Relaxed structures from a DFT study of these cases:
- tricarbonyl(cycloheptatriene)molybdenum adsorbed on a full inhibitor layer of butanethiol (bound by BuSH → C4H9S* + ½ H2; 5.6 per nm²) on bare TiN(100)
- the reaction [C4H9S]* + Mo(cht)(CO)3 → [C4H9S]Mo(cht)(CO)2* + CO (Mo(cht)(CO)3 = tricarbonyl(cycloheptatriene)molybdenum) at a full inhibitor layer of butanethiol (bound by BuSH → C4H9S* + ½ H2; 5.6 per nm²) on bare TiN(100)
- the reaction Mo(cht)(CO)3 → Mo(cht)(CO)2* + CO* (Mo(cht)(CO)3 = tricarbonyl(cycloheptatriene)molybdenum) at a full inhibitor layer of butanethiol (bound by BuSH → C4H9S* + ½ H2; 5.6 per nm²) on bare TiN(100)
- the reaction Mo(cht)(CO)3 → C10H7MoO3* + H* (by C-H scission, on the surface's metal atoms; Mo(cht)(CO)3 = tricarbonyl(cycloheptatriene)molybdenum) at a full inhibitor layer of butanethiol (bound by BuSH → C4H9S* + ½ H2; 5.6 per nm²) on bare TiN(100)
- tricarbonyl(cycloheptatriene)molybdenum adsorbed on a full inhibitor layer of butanethiol (bound by BuSH → C4H9S* + ½ H2; 5.6 per nm²), less one molecule per cell, on bare TiN(100)
- the reaction [C4H9S]* + Mo(cht)(CO)3 → [C4H9S]Mo(cht)(CO)2* + CO (Mo(cht)(CO)3 = tricarbonyl(cycloheptatriene)molybdenum) at a full inhibitor layer of butanethiol (bound by BuSH → C4H9S* + ½ H2; 5.6 per nm²), less one molecule per cell, on bare TiN(100)
- the reaction Mo(cht)(CO)3 → C10H7MoO3* + H* (by C-H scission, on the surface's metal atoms; Mo(cht)(CO)3 = tricarbonyl(cycloheptatriene)molybdenum) at a full inhibitor layer of butanethiol (bound by BuSH → C4H9S* + ½ H2; 5.6 per nm²), less one molecule per cell, on bare TiN(100)
- the reaction Mo(cht)(CO)3 → Mo(cht)(CO)2* + CO* (Mo(cht)(CO)3 = tricarbonyl(cycloheptatriene)molybdenum) at a full inhibitor layer of butanethiol (bound by BuSH → C4H9S* + ½ H2; 5.6 per nm²), less one molecule per cell, on bare TiN(100)

They can include metastable forms and reference structures, such as a clean host or a free molecule. Learned potentials proposed many of the starting structures, and made any amorphous part.

A slab (C50H98MoN80O3S10Ti80), relaxed in r2SCAN+rVV10 with the first 80 atoms held:
322
Lattice="13.3585 0 0 0 13.3585 0 0 0 32.5" pbc="T T F"
N 0 0 6
N 6.679 0 6
Ti 4.676 0.668 6
Ti 11.355 0.668 6
N 2.672 1.336 6
N 9.351 1.336 6
Ti 0.668 2.004 6
Ti 7.347 2.004 6
N 5.343 2.672 6
N 12.023 2.672 6
Ti 3.34 3.34 6
Ti 10.019 3.34 6
N 1.336 4.008 6
N 8.015 4.008 6
Ti 6.011 4.676 6
Ti 12.691 4.676 6
N 4.008 5.343 6
N 10.687 5.343 6
Ti 2.004 6.011 6
Ti 8.683 6.011 6
N 0 6.679 6
N 6.679 6.679 6
Ti 4.676 7.347 6
Ti 11.355 7.347 6
N 2.672 8.015 6
N 9.351 8.015 6
Ti 0.668 8.683 6
Ti 7.347 8.683 6
N 5.343 9.351 6
N 12.023 9.351 6
Ti 3.34 10.019 6
Ti 10.019 10.019 6
N 1.336 10.687 6
N 8.015 10.687 6
Ti 6.011 11.355 6
Ti 12.691 11.355 6
N 4.008 12.023 6
N 10.687 12.023 6
Ti 2.004 12.691 6
Ti 8.683 12.691 6
Ti 0 0 8.112
Ti 6.679 0 8.112
N 4.676 0.668 8.112
N 11.355 0.668 8.112
Ti 2.672 1.336 8.112
Ti 9.351 1.336 8.112
N 0.668 2.004 8.112
N 7.347 2.004 8.112
Ti 5.343 2.672 8.112
Ti 12.023 2.672 8.112
N 3.34 3.34 8.112
N 10.019 3.34 8.112
Ti 1.336 4.008 8.112
Ti 8.015 4.008 8.112
N 6.011 4.676 8.112
N 12.691 4.676 8.112
Ti 4.008 5.343 8.112
Ti 10.687 5.343 8.112
N 2.004 6.011 8.112
N 8.683 6.011 8.112
Ti 0 6.679 8.112
Ti 6.679 6.679 8.112
N 4.676 7.347 8.112
N 11.355 7.347 8.112
Ti 2.672 8.015 8.112
Ti 9.351 8.015 8.112
N 0.668 8.683 8.112
N 7.347 8.683 8.112
Ti 5.343 9.351 8.112
Ti 12.023 9.351 8.112
N 3.34 10.019 8.112
N 10.019 10.019 8.112
Ti 1.336 10.687 8.112
Ti 8.015 10.687 8.112
N 6.011 11.355 8.112
N 12.691 11.355 8.112
Ti 4.008 12.023 8.112
Ti 10.687 12.023 8.112
N 2.004 12.691 8.112
N 8.683 12.691 8.112
Ti 4.662 0.661 10.235
Ti 11.366 0.673 10.224
Ti 0.654 1.997 10.235
Ti 7.359 2.009 10.223
Ti 3.351 3.345 10.223
Ti 10.006 3.332 10.235
Ti 5.998 4.668 10.235
Ti 12.702 4.681 10.223
Ti 1.991 6.005 10.234
Ti 8.695 6.017 10.223
Ti 11.341 7.341 10.235
Ti 4.687 7.353 10.223
Ti 0.68 8.689 10.222
Ti 7.335 8.676 10.235
Ti 3.327 10.012 10.235
Ti 10.03 10.025 10.223
Ti 12.677 11.348 10.236
Ti 6.023 11.36 10.223
Ti 2.015 12.696 10.223
Ti 8.67 12.684 10.236
N 6.673 0.008 10.266
N 2.666 1.344 10.266
N 9.355 1.326 10.269
N 5.347 2.662 10.269
N 12.016 2.68 10.266
N 1.34 3.997 10.268
N 8.009 4.016 10.266
N 10.691 5.334 10.268
N 4.001 5.352 10.266
N 6.683 6.669 10.269
N 13.352 6.688 10.266
N 2.676 8.005 10.268
N 9.345 8.024 10.266
N 12.026 9.342 10.269
N 5.338 9.359 10.266
N 1.33 10.695 10.266
N 8.019 10.677 10.269
N 4.012 12.013 10.269
N 10.681 12.031 10.267
N 0.004 13.349 10.269
N 4.608 0.636 12.292
N 11.413 0.698 12.26
N 0.6 1.972 12.292
N 7.406 2.034 12.258
N 9.951 3.308 12.293
N 3.398 3.37 12.257
N 5.943 4.644 12.291
N 12.75 4.706 12.256
N 1.935 5.979 12.29
N 8.743 6.042 12.257
N 11.287 7.316 12.292
N 4.735 7.377 12.259
N 0.728 8.714 12.254
N 7.28 8.651 12.294
N 3.272 9.987 12.293
N 10.078 10.049 12.257
N 12.623 11.323 12.294
N 6.07 11.385 12.257
N 2.063 12.721 12.256
N 8.616 12.659 12.294
Ti 6.671 0.023 12.375
Ti 9.365 1.313 12.373
Ti 2.663 1.359 12.375
Ti 5.357 2.648 12.37
Ti 12.014 2.695 12.375
Ti 1.35 3.985 12.37
Ti 8.007 4.029 12.374
Ti 10.701 5.321 12.371
Ti 3.998 5.366 12.374
Ti 6.694 6.656 12.37
Ti 13.35 6.702 12.374
Ti 2.686 7.994 12.371
Ti 9.343 8.039 12.377
Ti 12.037 9.33 12.372
Ti 5.336 9.373 12.377
Ti 1.328 10.71 12.376
Ti 8.029 10.664 12.373
Ti 4.023 11.999 12.371
Ti 10.677 12.047 12.378
Ti 0.014 13.335 12.372
S 10.271 0.084 14.522
S 6.263 1.411 14.514
S 2.256 2.755 14.513
S 11.614 4.093 14.511
S 7.6 5.417 14.509
S 3.58 6.76 14.51
S 12.95 8.103 14.506
S 8.943 9.434 14.518
S 4.938 10.758 14.516
S 0.933 12.106 14.513
H 4.081 0.589 15.145
H 5.414 4.596 15.126
H 1.388 5.961 15.144
H 0.07 1.953 15.16
H 9.434 3.282 15.164
H 10.773 7.294 15.175
H 6.769 8.615 15.183
H 2.763 9.937 15.173
H 12.113 11.293 15.172
H 8.089 12.634 15.179
C 5.032 0.735 15.67
C 1.026 2.09 15.678
C 10.388 3.432 15.682
C 6.361 4.746 15.657
C 2.341 6.097 15.667
C 11.733 7.439 15.683
C 7.729 8.757 15.693
C 3.72 10.082 15.686
C 13.07 11.44 15.686
C 9.044 12.78 15.694
H 1.376 1.099 15.975
H 10.745 2.447 15.991
H 6.715 3.761 15.968
H 2.689 5.106 15.965
H 12.092 6.452 15.984
H 8.09 7.768 15.983
H 4.081 9.094 15.981
H 0.07 10.454 15.989
H 9.401 11.794 15.999
H 5.389 13.106 15.97
H 4.44 2.602 16.546
H 9.812 5.315 16.534
H 5.769 6.624 16.509
H 1.741 7.959 16.549
H 8.464 1.298 16.559
H 0.444 3.958 16.558
H 11.156 9.312 16.555
H 7.142 10.616 16.593
H 3.135 11.947 16.571
H 12.488 13.313 16.556
C 8.881 0.343 16.894
C 4.853 1.643 16.876
C 0.866 3.003 16.884
C 10.221 4.358 16.875
C 6.172 5.666 16.852
C 2.178 7.01 16.873
C 11.583 8.36 16.885
C 7.572 9.659 16.908
C 3.559 10.991 16.895
C 12.908 12.358 16.888
H 9.87 0.559 17.315
H 5.837 1.855 17.313
H 1.857 3.22 17.301
H 11.207 4.572 17.304
H 7.149 5.876 17.302
H 3.169 7.242 17.28
H 12.577 8.582 17.29
H 8.563 9.878 17.322
H 4.55 11.208 17.313
H 0.539 12.575 17.307
H 2.963 0.834 17.51
H 8.337 3.55 17.523
H 4.276 4.85 17.456
H 12.357 2.175 17.557
H 0.327 6.162 17.568
H 9.721 7.542 17.586
H 5.711 8.817 17.578
H 1.692 10.158 17.564
H 11.036 11.536 17.553
H 7.002 12.892 17.564
C 3.953 1.026 17.94
C 5.251 5.068 17.908
C 13.349 2.39 17.971
C 9.321 3.769 17.955
C 1.322 6.388 17.97
C 10.719 7.757 17.986
C 6.704 9.029 17.992
C 2.684 10.374 17.98
C 12.027 11.749 17.971
C 7.995 13.101 17.981
H 4.352 0.048 18.225
H 5.654 4.099 18.227
H 0.409 1.421 18.265
H 9.729 2.804 18.277
H 1.755 5.423 18.258
H 11.139 6.79 18.282
H 7.128 8.058 18.272
H 3.104 9.406 18.274
H 12.442 10.78 18.268
H 8.404 12.132 18.286
H 4.681 6.952 18.832
H 11.459 0.249 18.946
H 7.445 1.616 18.941
H 3.431 2.885 18.941
H 8.766 5.662 18.873
H 12.78 4.246 18.951
H 0.757 8.241 18.955
H 10.169 9.624 18.951
H 6.139 10.87 18.998
H 2.108 12.225 18.962
C 5.069 5.971 19.118
C 7.859 0.639 19.206
C 3.819 1.891 19.185
C 13.212 3.274 19.203
C 9.163 4.685 19.159
C 1.191 7.27 19.205
C 10.6 8.653 19.211
C 6.569 9.894 19.238
C 2.543 11.255 19.214
C 11.885 12.634 19.202
H 6.019 6.137 19.634
H 8.833 0.81 19.673
H 4.79 2.025 19.667
H 0.829 3.46 19.662
H 10.121 4.86 19.656
H 2.165 7.454 19.666
H 11.583 8.84 19.653
H 7.544 10.065 19.701
H 3.517 11.441 19.675
H 12.857 12.814 19.669
H 4.37 5.542 19.839
H 3.146 1.436 19.916
H 8.479 4.261 19.898
H 11.237 12.17 19.95
H 7.204 0.188 19.956
H 12.572 2.808 19.956
H 0.551 6.804 19.959
H 9.968 8.199 19.975
H 5.926 9.417 19.982
H 1.905 10.784 19.965
H 6.274 3.715 20.579
O 8.219 6.93 21.391
H 4.119 3.896 21.546
H 8.214 2.849 21.646
C 6.201 3.542 21.647
C 7.439 6.402 22.056
O 3.968 7.466 22.098
C 4.948 3.671 22.21
C 7.37 2.881 22.334
C 4.749 6.707 22.482
H 7.133 1.843 22.598
Mo 6.109 5.464 23.18
C 4.628 3.687 23.608
C 7.761 3.674 23.556
H 8.807 3.928 23.677
H 3.576 3.766 23.853
C 6.375 6.839 24.566
C 5.515 3.767 24.693
C 6.948 3.846 24.658
O 6.497 7.666 25.362
H 7.41 4.195 25.575
H 5.059 3.9 25.667

A slab (C50H98MoN80O3S10Ti80), relaxed in r2SCAN+rVV10 with the first 80 atoms held:
322
Lattice="13.3585 0 0 0 13.3585 0 0 0 32.5" pbc="T T F"
N 0 0 6
N 6.679 0 6
Ti 4.676 0.668 6
Ti 11.355 0.668 6
N 2.672 1.336 6
N 9.351 1.336 6
Ti 0.668 2.004 6
Ti 7.347 2.004 6
N 5.343 2.672 6
N 12.023 2.672 6
Ti 3.34 3.34 6
Ti 10.019 3.34 6
N 1.336 4.008 6
N 8.015 4.008 6
Ti 6.011 4.676 6
Ti 12.691 4.676 6
N 4.008 5.343 6
N 10.687 5.343 6
Ti 2.004 6.011 6
Ti 8.683 6.011 6
N 0 6.679 6
N 6.679 6.679 6
Ti 4.676 7.347 6
Ti 11.355 7.347 6
N 2.672 8.015 6
N 9.351 8.015 6
Ti 0.668 8.683 6
Ti 7.347 8.683 6
N 5.343 9.351 6
N 12.023 9.351 6
Ti 3.34 10.019 6
Ti 10.019 10.019 6
N 1.336 10.687 6
N 8.015 10.687 6
Ti 6.011 11.355 6
Ti 12.691 11.355 6
N 4.008 12.023 6
N 10.687 12.023 6
Ti 2.004 12.691 6
Ti 8.683 12.691 6
Ti 0 0 8.112
Ti 6.679 0 8.112
N 4.676 0.668 8.112
N 11.355 0.668 8.112
Ti 2.672 1.336 8.112
Ti 9.351 1.336 8.112
N 0.668 2.004 8.112
N 7.347 2.004 8.112
Ti 5.343 2.672 8.112
Ti 12.023 2.672 8.112
N 3.34 3.34 8.112
N 10.019 3.34 8.112
Ti 1.336 4.008 8.112
Ti 8.015 4.008 8.112
N 6.011 4.676 8.112
N 12.691 4.676 8.112
Ti 4.008 5.343 8.112
Ti 10.687 5.343 8.112
N 2.004 6.011 8.112
N 8.683 6.011 8.112
Ti 0 6.679 8.112
Ti 6.679 6.679 8.112
N 4.676 7.347 8.112
N 11.355 7.347 8.112
Ti 2.672 8.015 8.112
Ti 9.351 8.015 8.112
N 0.668 8.683 8.112
N 7.347 8.683 8.112
Ti 5.343 9.351 8.112
Ti 12.023 9.351 8.112
N 3.34 10.019 8.112
N 10.019 10.019 8.112
Ti 1.336 10.687 8.112
Ti 8.015 10.687 8.112
N 6.011 11.355 8.112
N 12.691 11.355 8.112
Ti 4.008 12.023 8.112
Ti 10.687 12.023 8.112
N 2.004 12.691 8.112
N 8.683 12.691 8.112
Ti 4.662 0.66 10.235
Ti 11.365 0.673 10.224
Ti 0.654 1.996 10.235
Ti 7.359 2.009 10.224
Ti 3.351 3.345 10.223
Ti 10.006 3.332 10.235
Ti 5.998 4.668 10.235
Ti 12.702 4.681 10.223
Ti 1.99 6.004 10.234
Ti 8.695 6.017 10.224
Ti 11.341 7.341 10.235
Ti 4.687 7.353 10.224
Ti 0.679 8.689 10.223
Ti 7.334 8.676 10.235
Ti 3.327 10.012 10.235
Ti 10.03 10.025 10.224
Ti 12.677 11.348 10.236
Ti 6.023 11.36 10.224
Ti 2.015 12.696 10.223
Ti 8.67 12.683 10.236
N 6.673 0.008 10.266
N 2.665 1.344 10.266
N 9.355 1.326 10.269
N 5.347 2.662 10.269
N 12.016 2.68 10.266
N 1.339 3.997 10.268
N 8.009 4.016 10.266
N 10.69 5.334 10.268
N 4.001 5.352 10.266
N 6.683 6.669 10.269
N 13.352 6.688 10.266
N 2.676 8.005 10.268
N 9.345 8.024 10.266
N 12.026 9.341 10.269
N 5.338 9.359 10.266
N 1.33 10.695 10.266
N 8.019 10.677 10.269
N 4.012 12.012 10.269
N 10.681 12.031 10.267
N 0.003 13.349 10.269
N 4.607 0.636 12.292
N 11.413 0.697 12.26
N 0.6 1.972 12.292
N 7.406 2.034 12.259
N 9.951 3.308 12.293
N 3.398 3.369 12.258
N 5.943 4.643 12.291
N 12.749 4.706 12.256
N 1.934 5.979 12.29
N 8.743 6.042 12.257
N 11.287 7.316 12.292
N 4.735 7.377 12.259
N 0.727 8.714 12.254
N 7.28 8.651 12.293
N 3.272 9.987 12.293
N 10.077 10.049 12.258
N 12.623 11.323 12.294
N 6.07 11.385 12.258
N 2.063 12.721 12.256
N 8.615 12.659 12.294
Ti 6.671 0.022 12.375
Ti 9.365 1.313 12.373
Ti 2.662 1.359 12.374
Ti 5.357 2.648 12.37
Ti 12.013 2.694 12.375
Ti 1.349 3.985 12.37
Ti 8.007 4.029 12.374
Ti 10.701 5.321 12.371
Ti 3.998 5.366 12.374
Ti 6.694 6.656 12.37
Ti 13.35 6.703 12.374
Ti 2.686 7.993 12.371
Ti 9.343 8.039 12.377
Ti 12.037 9.33 12.372
Ti 5.335 9.373 12.377
Ti 1.327 10.71 12.376
Ti 8.029 10.664 12.373
Ti 4.022 11.998 12.371
Ti 10.677 12.047 12.377
Ti 0.014 13.335 12.372
S 10.27 0.083 14.522
S 6.262 1.409 14.514
S 2.254 2.754 14.513
S 11.613 4.092 14.511
S 7.6 5.416 14.51
S 3.58 6.759 14.51
S 12.949 8.103 14.506
S 8.941 9.433 14.518
S 4.936 10.757 14.515
S 0.931 12.105 14.513
H 4.079 0.588 15.141
H 5.415 4.594 15.127
H 1.387 5.961 15.143
H 0.067 1.954 15.158
H 9.432 3.283 15.164
H 10.771 7.296 15.171
H 6.764 8.617 15.179
H 2.759 9.938 15.17
H 12.111 11.294 15.171
H 8.087 12.635 15.177
C 5.029 0.733 15.667
C 1.023 2.089 15.676
C 10.387 3.431 15.681
C 6.361 4.744 15.658
C 2.34 6.096 15.666
C 11.73 7.439 15.681
C 7.723 8.757 15.691
C 3.716 10.081 15.684
C 13.067 11.439 15.685
C 9.042 12.78 15.694
H 1.372 1.097 15.972
H 10.743 2.446 15.99
H 6.716 3.757 15.966
H 2.687 5.103 15.963
H 12.087 6.451 15.981
H 8.082 7.766 15.98
H 4.076 9.092 15.978
H 0.066 10.452 15.987
H 9.398 11.793 15.998
H 5.385 13.103 15.966
H 4.44 2.6 16.545
H 9.813 5.314 16.534
H 5.772 6.62 16.514
H 1.745 7.958 16.55
H 8.466 1.299 16.559
H 0.444 3.957 16.558
H 11.158 9.313 16.554
H 7.139 10.616 16.592
H 3.133 11.945 16.57
H 12.488 13.312 16.557
C 8.879 0.342 16.894
C 4.85 1.64 16.874
C 0.864 3.001 16.884
C 10.222 4.358 16.875
C 6.173 5.661 16.855
C 2.178 7.007 16.874
C 11.579 8.358 16.884
C 7.566 9.658 16.907
C 3.555 10.989 16.894
C 12.906 12.356 16.888
H 9.869 0.555 17.317
H 5.833 1.849 17.313
H 1.855 3.216 17.301
H 11.209 4.571 17.302
H 7.15 5.869 17.306
H 3.169 7.235 17.283
H 12.572 8.574 17.294
H 8.557 9.873 17.323
H 4.546 11.204 17.313
H 0.537 12.571 17.308
H 2.957 0.837 17.504
H 8.338 3.554 17.529
H 4.276 4.847 17.454
H 12.353 2.176 17.555
H 0.322 6.166 17.563
H 9.709 7.548 17.572
H 5.701 8.821 17.573
H 1.686 10.16 17.561
H 11.032 11.537 17.551
H 6.997 12.897 17.56
C 3.947 1.024 17.936
C 5.251 5.06 17.908
C 13.346 2.388 17.969
C 9.324 3.77 17.957
C 1.318 6.386 17.968
C 10.706 7.756 17.978
C 6.694 9.028 17.988
C 2.678 10.372 17.977
C 12.023 11.747 17.97
C 7.99 13.102 17.979
H 4.342 0.043 18.219
H 5.651 4.09 18.224
H 0.404 1.418 18.262
H 9.731 2.804 18.278
H 1.746 5.419 18.254
H 11.12 6.786 18.273
H 7.114 8.056 18.268
H 3.095 9.403 18.269
H 12.436 10.777 18.266
H 8.394 12.131 18.283
H 4.684 6.941 18.841
H 11.46 0.248 18.947
H 7.448 1.619 18.939
H 3.432 2.883 18.941
H 8.773 5.663 18.879
H 10.167 9.624 18.948
H 12.78 4.244 18.951
H 0.76 8.24 18.956
H 6.138 10.872 18.996
H 2.107 12.224 18.962
C 5.07 5.959 19.122
C 7.855 0.639 19.205
C 3.815 1.887 19.182
C 13.21 3.272 19.202
C 9.172 4.687 19.163
C 1.19 7.266 19.205
C 10.586 8.648 19.207
C 6.561 9.892 19.235
C 2.539 11.251 19.212
C 11.883 12.631 19.202
H 6.019 6.119 19.64
H 8.829 0.804 19.675
H 4.787 2.015 19.665
H 0.826 3.455 19.662
H 10.133 4.861 19.654
H 2.164 7.444 19.667
H 11.567 8.823 19.659
H 7.536 10.057 19.701
H 3.514 11.433 19.675
H 12.856 12.808 19.67
H 4.368 5.527 19.84
H 3.14 1.433 19.912
H 8.493 4.262 19.906
H 11.234 12.168 19.949
H 7.195 0.191 19.952
H 12.568 2.806 19.954
H 0.547 6.801 19.956
H 9.943 8.196 19.963
H 5.914 9.418 19.977
H 1.899 10.782 19.962
H 6.31 3.69 20.58
O 8.188 6.929 21.418
H 4.144 3.826 21.527
C 6.231 3.512 21.646
H 8.259 2.864 21.663
C 7.41 6.389 22.074
O 3.902 7.387 22.12
C 4.97 3.614 22.198
C 7.407 2.874 22.342
C 4.701 6.641 22.496
H 7.191 1.829 22.598
Mo 6.087 5.424 23.188
C 4.635 3.616 23.593
C 7.768 3.668 23.573
H 8.808 3.941 23.708
H 3.579 3.672 23.826
C 6.319 6.798 24.582
C 5.509 3.708 24.688
C 6.94 3.817 24.668
O 6.411 7.623 25.384
H 7.385 4.169 25.592
H 5.039 3.825 25.657
